Relaxed point defects in Ba2Nd2Fe4O11 (Cmmm)

Each is one defect in a periodic cell, named by the atoms that it adds and removes. Nearby atoms may have rearranged, and its site needn't be the most stable one. Unless it was free, the lattice is the bulk crystal's, which may come from another functional.

One interstitial O atom (Ba4Fe8Nd4O23), relaxed in r2SCAN+U with the lattice free:
39
Lattice="0 0.0012 -7.884 3.961 7.8096 3.9409 15.8441 15.6204 -0.0023" pbc="T T T"
O 3.86 3.901 -5.918
O 7.71 7.812 -5.92
O 11.782 11.722 -5.921
O 14.086 13.985 -5.907
Fe 15.893 17.553 -5.922
Nd 5.977 7.81 -4.114
O 15.854 17.198 -4.086
O 11.891 13.82 -3.971
O 7.93 9.613 -3.928
Ba 9.903 11.667 -3.9
Nd 13.696 15.623 -3.936
Ba 17.827 19.578 -3.902
O 3.971 6.235 -3.812
O 1.978 2.007 -1.99
Fe 4.01 5.88 -1.977
O 5.838 6.316 -1.992
O 5.838 9.306 -1.963
Fe 7.785 9.721 -1.977
O 9.9 13.615 -1.965
Fe 11.883 13.647 -1.979
O 13.892 13.99 -1.989
O 13.892 17.253 -1.968
Fe 15.84 17.534 -1.979
O 4.001 6.226 -0.141
Ba 9.905 11.665 -0.055
Ba 17.825 19.576 -0.058
O 7.954 9.612 -0.028
O 11.915 13.82 0.013
Nd 13.696 15.619 -0.022
O 15.884 17.206 0.127
Nd 5.977 7.813 0.159
O 14.086 17.258 1.95
Fe 3.957 5.898 1.964
O 4.312 7.811 1.964
Fe 7.922 9.785 1.964
O 8.047 11.776 1.963
Fe 11.746 13.711 1.963
O 12.127 15.621 1.963
O 15.969 19.466 1.963
